Relaxed point defects in Li10ZnGeSi4Te4Se12 (C2)

Each is one defect in a periodic cell, named by the atoms that it adds and removes. Nearby atoms may have rearranged, and its site needn't be the most stable one. Unless it was free, the lattice is the bulk crystal's, which may come from another functional.

Zn in place of one Li atom (Ge6Li59Se72Si24Te24Zn7, charge +1), loosely relaxed in r2SCAN+rVV10:
192
Lattice="12.811 5.9148 0.0232 -12.811 11.8297 -0.0232 -2.8216 -5.9148 20.2806" pbc="T T T"
Ge 0.021 5.663 -0.002
Ge -6.394 8.617 -0.009
Ge -6.344 14.654 0.015
Ge 0.052 17.521 0.02
Se 1.903 4.451 0.61
Se -4.505 7.421 0.605
Se 8.291 7.432 0.628
Se -10.888 10.384 0.592
Se 1.866 10.406 0.62
Se -4.401 13.451 0.66
Li -2.752 3.146 1.28
Li 3.65 6.104 1.291
Li -2.719 9.03 1.289
Li -9.103 12.01 1.289
Li 3.679 11.998 1.301
Zn -2.585 14.953 1.313
Te -0.628 1.424 1.979
Te 5.77 4.418 2.029
Te -0.62 7.325 1.983
Te -7.025 10.283 1.972
Te 5.782 10.295 1.999
Te -0.583 13.272 1.987
Li 1.521 3.139 2.676
Li -4.886 6.077 2.663
Li 7.886 6.12 2.676
Li 1.504 9.034 2.67
Li -4.907 11.996 2.657
Li 1.577 14.967 2.678
Se 3.365 1.557 3.343
Se -3.028 4.5 3.334
Se 9.755 4.484 3.308
Se -9.421 7.454 3.329
Se 3.364 7.464 3.348
Se -3.046 10.444 3.314
Si -1.209 -0.223 3.868
Si 5.167 2.742 3.91
Si -1.225 5.691 3.893
Si -7.618 8.648 3.887
Si 5.168 8.655 3.901
Si -1.259 11.629 3.907
Se -12.196 10.482 4.444
Se 0.617 4.577 4.486
Se -5.769 7.545 4.476
Se 7.015 7.547 4.503
Se 0.604 10.535 4.456
Se -5.802 13.447 4.457
Li -3.986 3.222 5.241
Li -3.958 9.131 5.244
Li 2.44 0.251 5.259
Li 8.822 3.168 5.263
Li 2.427 6.167 5.26
Li 2.443 12.083 5.268
Te -1.888 1.365 5.77
Te 4.536 4.353 5.818
Te -1.86 7.31 5.798
Te -8.268 10.262 5.791
Te 4.538 10.263 5.817
Te -1.878 13.242 5.812
Li 0.148 3.168 6.445
Li -6.247 6.137 6.441
Li -12.645 9.089 6.434
Li 0.16 9.112 6.438
Li -6.253 12.053 6.442
Li 6.561 6.138 6.469
Se 8.396 4.638 7.236
Se -4.414 4.659 7.239
Se -10.818 7.614 7.234
Se 1.985 7.623 7.247
Se -4.418 10.576 7.237
Se 1.985 1.696 7.251
Si -2.587 -0.118 7.772
Si 3.816 2.856 7.795
Si -2.58 5.815 7.778
Si -8.985 8.773 7.775
Si 3.821 8.772 7.795
Si -2.588 11.728 7.788
Se -0.791 -1.411 8.323
Se 5.608 1.55 8.338
Se -0.795 4.499 8.322
Se -7.198 7.462 8.319
Se 5.609 7.462 8.342
Se -0.797 10.424 8.331
Li -5.197 2.975 8.932
Li 1.211 5.93 8.935
Li -5.192 8.887 8.932
Li 1.214 0.019 8.955
Li 7.612 2.975 8.955
Li 1.214 11.844 8.952
Se -3.22 1.409 9.354
Se 3.182 4.373 9.389
Se -3.217 7.331 9.375
Se -9.622 10.291 9.369
Se 3.187 10.288 9.392
Se -3.222 13.247 9.381
Zn -1.409 2.914 10.139
Zn -7.811 5.868 10.134
Zn -1.407 8.824 10.146
Zn -7.805 11.784 10.132
Zn -1.403 14.741 10.147
Zn 4.994 5.874 10.157
Se 0.402 1.421 10.911
Se -5.997 4.374 10.896
Se 6.808 4.377 10.917
Se -12.406 7.329 10.89
Se 0.408 7.327 10.899
Se -5.997 10.285 10.898
Li -4.026 0.016 11.334
Li -4.025 5.931 11.34
Li -10.43 8.886 11.33
Li -4.028 11.844 11.344
Li 2.379 2.972 11.355
Li 2.379 8.885 11.352
Se -8.424 7.461 11.949
Se -2.019 -1.409 11.957
Se 4.387 1.547 11.967
Se -2.021 4.503 11.954
Se 4.387 7.463 11.972
Se -2.022 10.417 11.959
Si -0.229 -0.1 12.507
Si -6.633 2.856 12.494
Si 6.176 2.857 12.515
Si -0.23 5.813 12.498
Si -6.634 8.767 12.495
Si -0.231 11.723 12.509
Se 1.604 -1.259 13.043
Se -4.798 1.699 13.029
Se 1.602 4.659 13.045
Se -4.802 7.612 13.038
Se 1.603 10.569 13.049
Se 8.008 1.698 13.056
Li -2.973 -2.737 13.832
Li 3.435 0.221 13.844
Li -2.966 3.175 13.838
Li -9.378 6.139 13.83
Li -2.978 9.097 13.843
Li 3.438 6.135 13.851
Te -0.942 1.383 14.494
Te 5.466 4.347 14.498
Te -7.348 4.352 14.474
Te -13.761 7.301 14.465
Te -0.947 7.305 14.482
Te -7.343 10.27 14.473
Li 1.152 -2.701 15.035
Li -5.234 0.247 15.026
Li 7.574 0.252 15.05
Li 1.168 3.202 15.038
Li -5.25 6.162 15.029
Li 1.166 9.117 15.041
Se -3.418 -1.339 15.809
Se 2.987 1.619 15.819
Se -3.432 4.584 15.807
Se 2.988 7.545 15.822
Se -9.838 7.558 15.798
Se -3.436 10.488 15.833
Si -1.571 -0.234 16.406
Si -7.973 2.736 16.386
Si 4.831 2.733 16.409
Si -1.579 5.685 16.384
Si -7.985 8.657 16.378
Si -1.579 11.599 16.396
Se -6.168 1.549 16.94
Se -12.578 4.511 16.934
Se 0.225 4.504 16.948
Se 0.23 -1.429 16.967
Se 6.641 1.547 16.962
Se -6.199 7.448 16.953
Li -4.323 -2.789 17.614
Li 2.064 0.177 17.626
Li -4.321 3.124 17.622
Li -10.704 6.079 17.6
Li 2.088 6.073 17.619
Li -4.329 8.983 17.602
Te -2.168 -4.497 18.311
Te 4.249 -1.499 18.295
Te -2.179 1.417 18.303
Te -8.58 4.376 18.299
Te 4.236 4.381 18.31
Te -2.171 7.349 18.282
Li -0.005 -2.823 19.025
Li -6.469 0.169 18.986
Li 6.321 0.205 19.015
Li -0.085 3.14 19.003
Li -6.5 6.101 19.006
Li -0.054 9.034 18.992
Se -4.689 -1.455 19.673
Se 1.7 1.52 19.683
Se -4.722 4.49 19.676
Se -10.966 7.411 19.701
Se 1.711 7.409 19.685
Se -4.696 10.366 19.688
Ge -2.824 5.686 20.239
Ge 3.585 2.726 20.29

Li in place of one Zn atom (Ge6Li61Se72Si24Te24Zn5, charge -1), relaxed in r2SCAN+rVV10:
192
Lattice="12.811 5.9148 0.0232 -12.811 11.8297 -0.0232 -2.8216 -5.9148 20.2806" pbc="T T T"
Ge -6.404 8.627 -0.013
Ge 0.005 11.586 0.002
Ge -6.407 14.552 -0.008
Ge -0.004 17.515 0.004
Se 1.883 4.475 0.622
Se -4.522 7.418 0.6
Se 8.289 7.426 0.623
Se -10.933 10.386 0.587
Se 1.89 10.379 0.61
Se -4.523 13.341 0.596
Li -2.741 3.133 1.283
Li 3.668 6.092 1.294
Li -2.736 9.036 1.276
Li -9.154 12 1.277
Li 3.666 12.002 1.295
Li -2.726 14.948 1.258
Te -0.643 1.425 1.98
Te 5.767 4.38 2
Te -0.633 7.339 1.975
Te -7.049 10.292 1.966
Te 5.77 10.295 1.995
Te -0.629 13.248 1.98
Li -4.909 11.99 2.642
Li 1.484 3.133 2.674
Li -4.903 6.083 2.663
Li 7.912 6.084 2.684
Li 1.507 9.032 2.664
Li 1.498 14.958 2.664
Se 3.336 1.549 3.338
Se -3.051 4.511 3.321
Se 9.772 4.501 3.307
Se -9.457 7.47 3.313
Se 3.365 7.462 3.344
Se -3.046 10.43 3.307
Si -1.249 -0.217 3.88
Si 5.143 2.732 3.898
Si -1.254 5.711 3.885
Si 5.172 8.649 3.9
Si -7.654 8.657 3.877
Si -1.239 11.608 3.882
Se -12.212 10.498 4.443
Se 0.587 4.594 4.477
Se 7.018 7.545 4.497
Se -5.806 7.551 4.464
Se 0.61 10.499 4.469
Se -5.834 13.425 4.452
Li 8.837 3.15 5.172
Li -3.992 9.142 5.219
Li 2.428 12.078 5.249
Li 2.395 0.266 5.266
Li -3.964 3.217 5.255
Li 2.407 6.168 5.257
Te -1.896 1.355 5.808
Te 4.512 4.348 5.81
Te -1.899 7.358 5.752
Te -8.3 10.274 5.785
Te 4.534 10.268 5.807
Te -1.869 13.225 5.787
Li -6.253 6.145 6.435
Li -12.657 9.089 6.415
Li 0.142 9.09 6.44
Li -6.275 12.057 6.446
Li 0.093 3.224 6.48
Li 6.563 6.111 6.46
Se 8.358 4.542 7.154
Se -4.417 4.694 7.226
Se -10.823 7.607 7.222
Se -4.429 10.585 7.218
Se 1.949 1.718 7.258
Se 1.984 7.623 7.252
Si -2.568 5.856 7.744
Si -2.672 -0.169 7.761
Si 3.788 2.864 7.801
Si -8.998 8.774 7.772
Si 3.823 8.77 7.79
Si -2.592 11.734 7.771
Se -0.841 -1.45 8.296
Se 5.58 1.549 8.341
Se -0.824 4.593 8.309
Se -7.2 7.473 8.314
Se 5.618 7.468 8.333
Se -0.802 10.43 8.318
Li -5.134 2.95 8.903
Li 7.6 2.968 8.941
Li -5.199 8.912 8.927
Li 1.211 11.838 8.942
Li 1.142 0.011 8.951
Li 1.165 5.957 8.959
Se -3.246 1.323 9.324
Se -3.224 7.377 9.345
Se 3.166 4.385 9.399
Se -9.659 10.289 9.362
Se 3.194 10.295 9.386
Se -3.231 13.235 9.378
Li -1.409 2.895 10.14
Zn -7.786 5.861 10.127
Zn 5.002 5.869 10.149
Zn -1.409 8.829 10.143
Zn -7.852 11.795 10.136
Zn -1.408 14.74 10.138
Se -5.965 4.374 10.88
Se 6.825 4.376 10.922
Se -12.404 7.317 10.88
Se 0.408 7.378 10.936
Se -6.023 10.304 10.896
Se 0.429 1.326 10.957
Li -3.968 0.007 11.327
Li -3.976 5.956 11.32
Li -10.434 8.881 11.342
Li -4.035 11.843 11.341
Li 2.316 2.959 11.369
Li 2.391 8.903 11.361
Se -8.418 7.459 11.938
Se -1.979 -1.451 11.981
Se 4.365 1.558 11.978
Se -1.99 4.594 11.974
Se 4.404 7.472 11.964
Se -2.022 10.431 11.964
Si -0.15 -0.168 12.518
Si -6.606 2.858 12.48
Si 6.168 2.856 12.509
Si -0.246 5.857 12.537
Si -6.635 8.774 12.492
Si -0.23 11.731 12.512
Se -4.769 1.711 13.027
Se -4.798 7.623 13.023
Se 7.998 1.694 13.059
Se 1.605 4.698 13.053
Se 1.605 10.58 13.064
Se 1.629 -1.372 13.151
Li -2.977 -2.741 13.839
Li 3.418 0.201 13.844
Li -2.913 3.222 13.799
Li -9.361 6.135 13.818
Li 3.445 6.146 13.838
Li -2.96 9.092 13.843
Te -0.927 1.355 14.471
Te -7.332 4.355 14.462
Te 5.471 4.356 14.495
Te -13.765 7.308 14.468
Te -0.924 7.357 14.53
Te -7.348 10.262 14.478
Li -5.224 0.26 15.017
Li 1.144 3.218 15.019
Li -5.223 6.167 15.019
Li 1.151 -2.767 15.132
Li 7.563 0.252 15.055
Li 1.171 9.141 15.066
Se -3.423 -1.335 15.813
Se 2.974 1.637 15.806
Se -3.407 4.592 15.804
Se -9.805 7.505 15.813
Se 2.989 7.549 15.811
Se -3.43 10.504 15.81
Si -1.574 -0.219 16.398
Si -7.972 2.74 16.374
Si 4.822 2.739 16.4
Si -1.567 5.709 16.399
Si -7.973 8.642 16.39
Si -1.582 11.611 16.399
Se -6.169 1.552 16.937
Se -6.163 7.46 16.942
Se 0.218 -1.413 16.995
Se 6.626 1.552 16.964
Se -12.589 4.516 16.952
Se 0.233 4.509 16.956
Li -4.329 -2.788 17.615
Li 2.079 0.171 17.613
Li -4.312 3.131 17.606
Li -10.726 6.071 17.625
Li 2.082 6.085 17.614
Li -4.315 9.037 17.616
Te -2.193 -4.491 18.299
Te 4.221 -1.537 18.308
Te -2.181 1.424 18.296
Te -8.583 4.374 18.286
Te 4.223 4.383 18.306
Te -2.184 7.339 18.311
Li -0.094 -2.795 19.022
Li -6.481 0.172 18.981
Li 6.321 0.175 19.007
Li -0.079 3.127 18.992
Li -6.483 6.084 18.985
Li -0.085 9.039 19.007
Se -4.702 -1.445 19.671
Se 1.707 1.51 19.677
Se -4.702 4.467 19.668
Se -11.112 7.426 19.668
Se 1.702 7.421 19.677
Se -4.705 10.391 19.658
Ge -2.817 -0.231 20.274
Ge 3.587 2.722 20.29
